Relaxed surfaces of H6La6Ge8Sc4Mg4BaSr (P4mm)

Miller indices refer to the conventional cell with roughly a = 4.4 Å, c = 33.3 Å. A slab's termination, or an adsorbate's site, needn't be the most stable one. Unless it was free, the lattice is the bulk crystal's, which may come from another functional.

A (001) slab (1 Ba, 8 Ge, 6 H, 6 La, 4 Mg, 4 Sc and 1 Sr atoms), relaxed in r2SCAN with the first 22 atoms held:
30
Lattice="4.3624 0 0 0 4.3624 0 0 0 46.4274" pbc="T T F"
Ge 2.181 2.181 12.258
La 0 0 13.5
H 2.181 0 14.641
H 0 2.181 14.641
La 2.181 2.181 15.821
Ge 0 0 17.006
Sc 2.181 0 18.866
Sc 0 2.181 18.866
Ge 0 0 20.709
La 2.181 2.181 21.943
H 2.181 0 23.127
H 0 2.181 23.127
La 0 0 24.315
Ge 2.181 2.181 25.54
Sc 2.181 0 27.385
Sc 0 2.181 27.385
Ge 2.181 2.181 29.241
La 0 0 30.439
H 2.181 0 31.608
H 0 2.181 31.608
La 2.181 2.181 32.756
Ge 0 0 33.981
Sr 2.181 2.181 7.893
Ge 0 0 8.841
Mg 2.181 0 10.572
Mg 0 2.181 10.572
Mg 2.181 0 35.678
Mg 0 2.181 35.678
Ge 2.181 2.181 37.366
Ba 0 0 38.578

A (113) slab (4 Ba, 32 Ge, 24 H, 24 La, 16 Mg, 16 Sc and 4 Sr atoms), relaxed in r2SCAN with the first 48 atoms held:
120
Lattice="6.1694 0 0 3.0847 34.5628 0 0 0 28.3884" pbc="T T F"
Sc 1.542 2.867 12.012
Sc 4.627 2.867 12.012
La 6.169 8.455 11.964
La 6.169 31.773 12.041
Ge 3.085 9.635 12.292
Ge 3.085 21.616 12.42
Sc 4.627 28.396 12.703
Sc 7.712 28.396 12.703
La 3.085 34.059 12.676
La 6.169 22.813 12.753
Ge 3.085 0.676 13.004
H 1.542 6.935 13.143
H 4.627 6.935 13.143
Ge 6.169 12.908 13.202
La 3.085 25.049 13.374
Ba 3.085 14.015 13.51
Mg 4.627 19.58 13.455
Mg 7.712 19.58 13.455
Ge 6.169 26.19 13.691
H 4.627 32.501 13.844
H 7.712 32.501 13.844
Ge 3.085 4.242 13.995
Mg 1.542 10.857 14.233
Mg 4.627 10.857 14.233
Sr 6.169 16.591 14.225
La 6.169 5.396 14.316
Ge 3.085 17.482 14.473
H 4.627 23.499 14.544
H 7.712 23.499 14.544
Ge 6.169 29.758 14.683
La 3.085 7.629 14.937
Sc 1.542 2.041 14.984
Sc 4.627 2.041 14.984
La 3.085 30.947 15.013
Ge 6.169 8.809 15.264
Ge 6.169 20.79 15.392
La 6.169 33.233 15.649
La 3.085 21.987 15.725
Sc 4.627 27.57 15.675
Sc 7.712 27.57 15.675
Ge 3.085 34.413 15.976
H 1.542 6.109 16.115
H 4.627 6.109 16.115
Ge 3.085 12.082 16.174
La 6.169 24.223 16.346
Mg 4.627 18.754 16.427
Mg 7.712 18.754 16.427
Ba 6.169 13.189 16.482
Ge 3.085 5.952 8.235
H 4.704 33.967 8.206
H 7.635 33.967 8.206
La 6.169 7.133 8.634
Ge 6.169 31.177 8.942
Sc 1.554 3.859 9.119
Sc 4.615 3.859 9.119
La 3.085 32.696 9.114
La 3.085 9.335 9.24
Ba 6.169 13.969 9.179
Ge 6.169 10.323 9.285
Ge 6.169 22.69 9.539
La 3.085 0.205 9.705
Sc 4.639 29.244 9.821
Sc 7.7 29.244 9.821
Ge 6.169 1.6 9.958
La 3.085 23.528 9.99
Ge 3.085 13.842 10.224
H 1.593 7.77 10.267
H 4.576 7.77 10.267
Mg 4.717 20.529 10.418
Mg 7.622 20.529 10.418
La 6.169 25.767 10.627
Ge 3.085 26.928 10.6
H 4.604 33.319 10.906
H 7.735 33.319 10.906
Ge 6.169 5.121 11.044
Sr 3.085 17.176 11.136
Mg 1.551 11.71 11.212
Mg 4.619 11.71 11.212
La 3.085 6.235 11.44
Ge 6.169 18.429 11.371
H 4.587 24.314 11.667
H 7.752 24.314 11.667
Ge 3.085 30.58 11.702
Ge 3.085 25.407 16.694
H 4.591 31.708 16.738
H 7.748 31.708 16.738
Ge 6.169 3.3 16.998
Sr 3.085 15.708 17.157
La 3.085 4.621 17.264
Mg 1.544 10.038 17.256
Mg 4.625 10.038 17.256
Ge 6.169 16.673 17.492
H 4.591 22.705 17.484
H 7.748 22.705 17.484
La 6.169 30.204 17.724
Ge 3.085 29.074 17.777
Sc 1.545 1.086 17.946
Sc 4.625 1.086 17.946
La 6.169 6.634 17.903
Ge 3.085 7.952 18.324
Ge 3.085 19.948 18.426
La 3.085 32.49 18.402
Sc 4.644 26.76 18.566
Sc 7.695 26.76 18.566
La 6.169 21.27 18.71
H 1.532 5.248 18.757
H 4.637 5.248 18.757
Ge 6.169 33.54 18.793
La 3.085 23.31 19.284
Ge 6.169 11.233 19.44
Mg 1.637 17.835 19.426
Mg 4.532 17.835 19.426
Ge 6.169 24.817 19.438
Ba 3.085 12.414 19.687
Mg 1.462 9.061 20.077
Mg 4.707 9.061 20.077
H 4.735 22.098 20.202
H 7.604 22.098 20.202
Sr 6.169 14.974 20.41
Ge 3.085 15.732 20.354

A (100) slab (3 Ba, 24 Ge, 18 H, 18 La, 12 Mg, 12 Sc and 3 Sr atoms), relaxed in r2SCAN with the first 30 atoms held:
90
Lattice="4.3624 0 0 0 33.3008 0 0 0 26.7061" pbc="T T F"
H 2.181 0.003 12.262
La 0 1.192 12.262
Sc 2.181 4.261 12.262
La 0 7.315 12.262
H 2.181 8.484 12.262
Ge 0 10.857 12.262
Mg 2.181 12.554 12.262
Ba 0 15.404 12.262
Ge 0 19.002 12.262
Mg 2.181 20.75 12.262
La 0 23.677 12.262
H 2.181 24.818 12.262
Ge 0 27.183 12.262
Sc 2.181 29.043 12.262
Ge 0 30.886 12.262
H 0 0.003 14.444
Ge 2.181 2.416 14.444
Sc 0 4.261 14.444
Ge 2.181 6.117 14.444
H 0 8.484 14.444
La 2.181 9.633 14.444
Mg 0 12.554 14.444
Ge 2.181 14.254 14.444
Sr 2.181 18.077 14.444
Mg 0 20.75 14.444
Ge 2.181 22.435 14.444
H 0 24.818 14.444
La 2.181 25.998 14.444
Sc 0 29.043 14.444
La 2.181 32.12 14.444
Ba 0 15.466 7.593
Mg 2.181 20.389 7.744
Sc 2.181 29.047 7.708
Mg 2.181 12.174 7.809
Ge 0 18.897 7.918
Sc 2.181 4.243 7.984
Ge 0 10.729 8.009
Ge 0 27.178 8.046
H 2.181 0.092 8.054
La 0 0.904 8.129
La 0 7.496 8.108
H 2.181 8.321 8.071
La 0 23.901 8.123
H 2.181 24.726 8.053
Ge 0 30.912 8.05
Ge 2.181 14.341 9.762
Ge 2.181 22.402 9.933
Ge 2.181 2.389 10.018
Ge 2.181 6.107 10.039
Mg 0 12.599 9.96
Mg 0 20.718 9.963
Sc 0 29.043 9.993
Sc 0 4.247 10.059
La 2.181 9.662 10.123
Sr 2.181 17.996 10.072
La 2.181 26.081 10.102
La 2.181 32.027 10.119
H 0 8.512 10.151
H 0 24.871 10.17
H 0 33.235 10.181
H 2.181 0.069 16.527
H 2.181 8.444 16.541
La 0 1.278 16.587
La 0 7.226 16.606
Ba 0 15.42 16.641
La 0 23.635 16.586
H 2.181 24.784 16.555
Sc 2.181 29.059 16.648
Sc 2.181 4.261 16.712
Mg 2.181 20.733 16.736
Ge 0 27.197 16.668
Ge 0 30.915 16.688
Ge 0 10.927 16.804
Mg 2.181 12.604 16.775
Ge 0 18.968 16.858
La 2.181 9.403 18.598
H 0 24.979 18.634
La 2.181 25.808 18.597
La 2.181 32.401 18.578
Ge 2.181 2.393 18.656
Ge 2.181 6.125 18.659
H 0 8.572 18.658
Ge 2.181 22.564 18.705
Sc 0 29.062 18.723
H 0 33.212 18.652
Ge 2.181 14.398 18.898
Sr 2.181 17.902 18.901
Mg 0 21.108 18.9
Sc 0 4.257 18.999
Mg 0 12.897 19.032

A (101) slab (3 Ba, 24 Ge, 18 H, 18 La, 12 Mg, 12 Sc and 3 Sr atoms), relaxed in r2SCAN with the first 30 atoms held:
90
Lattice="4.3624 0 0 0 33.5854 0 0 0 28.4292" pbc="T T F"
Sc 2.181 3.092 12.246
Mg 0 19.725 12.225
Ge 2.181 21.395 12.444
La 0 6.119 12.643
H 2.181 7.279 12.795
H 0 23.758 12.754
La 2.181 24.928 12.907
Ge 0 9.632 13.103
Mg 2.181 11.314 13.324
Sc 0 27.947 13.303
Ba 0 14.14 13.694
La 2.181 30.997 13.702
H 0 32.172 13.856
Ge 2.181 0.979 14.169
Ge 0 17.708 14.161
Sc 0 2.809 14.409
Mg 2.181 19.441 14.388
Ge 2.181 4.649 14.65
La 0 22.343 14.768
H 2.181 23.475 14.917
H 0 6.995 14.958
La 2.181 8.134 15.107
Ge 0 25.819 15.224
Mg 0 11.031 15.486
Sc 2.181 27.664 15.465
Ge 2.181 12.717 15.707
Ge 0 29.491 15.705
H 2.181 31.888 16.019
Sr 2.181 16.507 16.204
La 0 33.067 16.173
Mg 0 20.483 7.93
Sc 2.181 3.454 8.108
Ge 2.181 22.029 8.252
La 0 6.773 8.568
H 2.181 7.619 8.621
H 0 24.389 8.629
Mg 2.181 11.507 8.85
La 2.181 25.185 8.77
Ge 0 10.039 8.869
Ba 0 14.824 9.076
Sc 0 28.515 9.059
La 2.181 31.684 9.653
H 0 32.581 9.682
Ge 0 18.27 9.754
Ge 2.181 1.493 9.9
Mg 2.181 19.93 9.942
Sc 0 3.343 10.129
Ge 2.181 5.191 10.297
La 0 22.794 10.49
H 0 7.57 10.702
H 2.181 23.975 10.691
La 2.181 8.719 10.817
Ge 0 26.388 10.844
Mg 0 11.659 11.038
Ge 2.181 13.419 11.069
Sc 2.181 28.214 11.121
Ge 0 30.069 11.343
Sr 2.181 17.058 11.796
H 2.181 32.495 11.79
La 0 0.095 11.903
Sc 2.181 2.52 16.651
Mg 0 19.128 16.652
La 0 5.481 16.924
Ge 2.181 20.727 16.947
H 2.181 6.689 17.03
H 0 23.245 16.993
La 2.181 24.477 17.22
Ge 0 9.119 17.617
Sc 0 27.377 17.724
Mg 2.181 10.78 17.798
Ba 0 13.585 18.018
La 2.181 30.342 17.966
H 0 31.553 18.043
Ge 2.181 0.452 18.624
Ge 2.181 4.129 18.815
Ge 0 17.079 18.792
Mg 2.181 18.705 18.83
Sc 0 2.343 18.926
La 0 22.098 18.944
H 0 6.547 19.144
H 2.181 22.889 19.075
La 2.181 7.38 19.186
Ge 0 25.271 19.415
Ge 0 28.993 19.883
Sc 2.181 27.089 19.983
Mg 0 10.796 20.071
Ge 2.181 12.286 20.128
H 2.181 31.43 20.171
La 0 32.246 20.173
Sr 2.181 15.591 20.563

A (102) slab (3 Ba, 24 Ge, 18 H, 18 La, 12 Mg, 12 Sc and 3 Sr atoms), relaxed in r2SCAN with the first 34 atoms held:
90
Lattice="4.3624 0 0 0 34.4248 0 0 0 28.4273" pbc="T T F"
Sc 2.181 1.911 12.128
Mg 0 10.486 12.12
Mg 2.181 18.967 12.087
Sc 0 27.542 12.079
Ge 2.181 12.13 12.551
La 0 21.798 12.829
La 0 4.865 12.902
La 2.181 30.518 12.859
H 2.181 22.902 13.118
H 2.181 5.996 13.198
H 0 31.663 13.159
Sr 2.181 15.828 13.52
Ge 0 25.189 13.718
Ge 0 8.291 13.8
Ge 2.181 33.998 13.771
Sc 0 1.358 14.238
Mg 2.181 9.933 14.23
Mg 0 18.414 14.197
Sc 2.181 26.989 14.189
Ge 2.181 20.044 14.624
Ge 2.181 3.153 14.709
Ge 0 28.772 14.656
Ba 0 12.689 14.952
H 0 22.349 15.228
H 0 5.443 15.308
H 2.181 31.111 15.269
La 2.181 23.491 15.527
La 2.181 6.554 15.6
La 0 32.261 15.57
Ge 0 16.17 15.864
Sc 2.181 0.805 16.348
Mg 0 9.38 16.34
Mg 2.181 17.862 16.307
Sc 0 26.436 16.299
Mg 0 11.771 7.855
Sc 2.181 2.812 8.075
Ge 2.181 13.324 8.3
La 0 6.033 8.946
La 0 23.112 8.939
H 2.181 23.898 8.978
La 2.181 31.737 9.015
H 2.181 6.904 9.092
H 0 32.61 9.085
Sr 2.181 16.65 9.172
Ge 2.181 0.62 9.601
Ge 0 9.396 9.558
Ge 0 26.222 9.698
Sc 2.181 27.991 9.832
Mg 2.181 10.992 9.872
Mg 0 19.643 9.981
Sc 0 2.431 10.066
Ge 2.181 21.173 10.291
Ge 0 29.852 10.334
Ge 2.181 4.257 10.458
Ba 0 13.746 10.718
H 0 23.488 11.138
H 0 6.597 11.166
H 2.181 32.266 11.187
La 2.181 7.758 11.377
Ge 0 17.296 11.43
La 2.181 24.659 11.38
La 0 33.423 11.427
La 0 3.691 17.046
La 0 20.604 17.047
La 2.181 29.352 16.999
Ge 2.181 11.011 17.053
H 0 30.508 17.239
H 2.181 4.849 17.289
H 2.181 21.764 17.257
Sr 2.181 14.732 17.73
Ge 0 24.095 17.966
Ge 0 7.141 18.125
Ge 2.181 32.917 18.093
Mg 2.181 8.659 18.435
Sc 2.181 25.92 18.361
Mg 0 17.39 18.548
Sc 0 0.352 18.594
Ge 2.181 2.117 18.729
Ge 2.181 18.98 18.849
Ge 0 27.729 18.826
H 0 21.45 19.334
H 2.181 30.161 19.343
Ba 0 11.678 19.45
La 0 31.033 19.412
H 0 4.435 19.461
La 2.181 5.219 19.491
La 2.181 22.32 19.479
Ge 0 15.036 20.021
Sc 0 25.535 20.351
Mg 2.181 16.562 20.511

A (102) slab (3 Ba, 24 Ge, 18 H, 18 La, 12 Mg, 12 Sc and 3 Sr atoms), relaxed in r2SCAN with the first 34 atoms held:
90
Lattice="4.3624 0 0 0 34.4248 0 0 0 28.1818" pbc="T T F"
Ge 2.181 12.13 11.842
La 0 21.798 12.12
La 2.181 30.518 12.15
La 0 4.865 12.193
H 2.181 22.902 12.409
H 0 31.663 12.45
H 2.181 5.996 12.489
Sr 2.181 15.828 12.811
Ge 0 25.189 13.008
Ge 0 8.291 13.091
Ge 2.181 33.998 13.061
Sc 0 1.358 13.529
Mg 2.181 9.933 13.521
Mg 0 18.414 13.488
Sc 2.181 26.989 13.48
Ge 2.181 20.044 13.915
Ge 0 28.772 13.947
Ge 2.181 3.153 13.999
Ba 0 12.689 14.243
H 0 22.349 14.519
H 0 5.443 14.599
H 2.181 31.111 14.56
La 2.181 23.491 14.818
La 2.181 6.554 14.89
La 0 32.261 14.861
Ge 0 16.17 15.155
Sc 2.181 0.805 15.639
Mg 0 9.38 15.631
Mg 2.181 17.862 15.598
Sc 0 26.436 15.59
Ge 2.181 11.025 16.062
La 0 20.693 16.34
La 0 3.759 16.413
La 2.181 29.412 16.37
La 0 23.143 8.214
La 0 6.115 8.301
H 2.181 23.923 8.279
La 2.181 31.816 8.292
H 2.181 6.918 8.437
H 0 32.629 8.375
Sr 2.181 17.087 8.454
Ge 0 26.239 8.949
Ge 2.181 0.568 9.009
Ge 0 9.242 8.964
Sc 0 2.352 9.128
Mg 2.181 10.638 9.148
Sc 2.181 28.024 9.069
Mg 0 19.72 9.257
Ge 2.181 4.197 9.641
Ge 2.181 21.205 9.554
Ge 0 29.87 9.611
Ba 0 13.621 9.815
H 0 23.502 10.422
H 0 6.555 10.49
H 2.181 32.248 10.486
La 2.181 24.678 10.674
La 0 33.413 10.721
La 2.181 7.676 10.76
Ge 0 17.345 10.75
Mg 2.181 19.009 11.335
Sc 0 27.565 11.301
Sc 2.181 1.908 11.353
Mg 0 10.463 11.377
H 2.181 4.869 16.636
H 2.181 21.814 16.566
H 0 30.562 16.606
Sr 2.181 14.678 17.079
Ge 0 7.106 17.298
Ge 0 24.112 17.268
Ge 2.181 32.9 17.309
Sc 0 0.307 17.717
Sc 2.181 25.939 17.67
Mg 2.181 8.831 17.772
Mg 0 17.443 17.802
Ge 2.181 19.051 18.114
Ge 0 27.737 18.129
Ge 2.181 2.083 18.183
H 0 4.521 18.74
H 0 21.482 18.652
H 2.181 30.246 18.707
La 2.181 22.337 18.788
La 0 31.163 18.812
La 2.181 5.465 18.853
Ba 0 11.604 19.125
Ge 0 15.166 19.34
Sc 0 25.554 19.656
Sc 2.181 34.326 19.707
Mg 2.181 16.716 19.803
Mg 0 8.131 19.948
Ge 2.181 9.372 20.418

A (113) slab (4 Ba, 32 Ge, 24 H, 24 La, 16 Mg, 16 Sc and 4 Sr atoms), relaxed in r2SCAN with the first 48 atoms held:
120
Lattice="6.1694 0 0 3.0847 34.5628 0 0 0 28.3884" pbc="T T F"
Sc 1.542 2.867 12.012
Sc 4.627 2.867 12.012
La 6.169 8.455 11.964
La 6.169 31.773 12.041
Ge 3.085 9.635 12.292
Ge 3.085 21.616 12.42
Sc 4.627 28.396 12.703
Sc 7.712 28.396 12.703
La 3.085 34.059 12.676
La 6.169 22.813 12.753
Ge 3.085 0.676 13.004
H 1.542 6.935 13.143
H 4.627 6.935 13.143
Ge 6.169 12.908 13.202
La 3.085 25.049 13.374
Ba 3.085 14.015 13.51
Mg 4.627 19.58 13.455
Mg 7.712 19.58 13.455
Ge 6.169 26.19 13.691
H 4.627 32.501 13.844
H 7.712 32.501 13.844
Ge 3.085 4.242 13.995
Mg 1.542 10.857 14.233
Mg 4.627 10.857 14.233
Sr 6.169 16.591 14.225
La 6.169 5.396 14.316
Ge 3.085 17.482 14.473
H 4.627 23.499 14.544
H 7.712 23.499 14.544
Ge 6.169 29.758 14.683
La 3.085 7.629 14.937
Sc 1.542 2.041 14.984
Sc 4.627 2.041 14.984
La 3.085 30.947 15.013
Ge 6.169 8.809 15.264
Ge 6.169 20.79 15.392
La 6.169 33.233 15.649
La 3.085 21.987 15.725
Sc 4.627 27.57 15.675
Sc 7.712 27.57 15.675
Ge 3.085 34.413 15.976
H 1.542 6.109 16.115
H 4.627 6.109 16.115
Ge 3.085 12.082 16.174
La 6.169 24.223 16.346
Mg 4.627 18.754 16.427
Mg 7.712 18.754 16.427
Ba 6.169 13.189 16.482
Ge 3.085 5.9 8.245
Mg 1.664 12.123 8.194
Mg 4.506 12.123 8.194
H 4.7 33.964 8.205
H 7.639 33.964 8.205
La 6.169 6.906 8.591
Ge 6.169 31.176 8.944
Sc 1.533 3.797 9.087
Sc 4.636 3.797 9.087
La 3.085 32.688 9.115
La 3.085 9.098 9.199
Ge 6.169 10.257 9.176
Ge 6.169 22.695 9.55
La 3.085 0.186 9.712
Sc 4.641 29.239 9.82
Sc 7.698 29.239 9.82
Ge 3.085 13.768 9.921
Ge 6.169 1.555 9.991
La 3.085 23.521 9.985
Ba 6.169 14.937 10.241
H 1.48 7.693 10.26
H 4.689 7.693 10.26
Mg 4.696 20.536 10.358
Mg 7.643 20.536 10.358
La 6.169 25.763 10.628
Ge 3.085 26.925 10.602
H 4.603 33.309 10.911
H 7.735 33.309 10.911
Ge 6.169 5.073 11.061
Mg 1.536 11.692 11.186
Mg 4.633 11.692 11.186
Sr 3.085 17.443 11.196
La 3.085 6.199 11.445
Ge 6.169 18.404 11.351
H 4.582 24.309 11.667
H 7.756 24.309 11.667
Ge 3.085 30.576 11.701
Ge 3.085 25.397 16.693
H 4.593 31.702 16.735
H 7.746 31.702 16.735
Ge 6.169 3.259 17.044
Sr 3.085 15.584 17.181
La 3.085 4.739 17.33
Mg 1.54 10.051 17.292
Mg 4.63 10.051 17.292
Ge 6.169 16.658 17.453
H 4.599 22.683 17.489
H 7.74 22.683 17.489
La 6.169 30.2 17.727
Ge 3.085 29.066 17.774
Sc 1.547 1.072 17.947
Sc 4.623 1.072 17.947
La 6.169 6.924 17.91
Ge 3.085 7.991 18.08
La 3.085 32.482 18.398
Ge 3.085 19.886 18.455
Sc 4.643 26.749 18.566
Sc 7.696 26.749 18.566
H 1.407 5.349 18.696
H 4.762 5.349 18.696
La 6.169 21.226 18.714
Ge 6.169 33.524 18.798
Ge 6.169 11.431 19.157
La 3.085 23.284 19.287
Mg 1.638 17.707 19.429
Mg 4.532 17.707 19.429
Ge 6.169 24.814 19.442
Ba 3.085 11.853 19.974
H 4.744 22.079 20.199
H 7.595 22.079 20.199
Sr 6.169 14.716 20.267
Ge 3.085 15.577 20.338
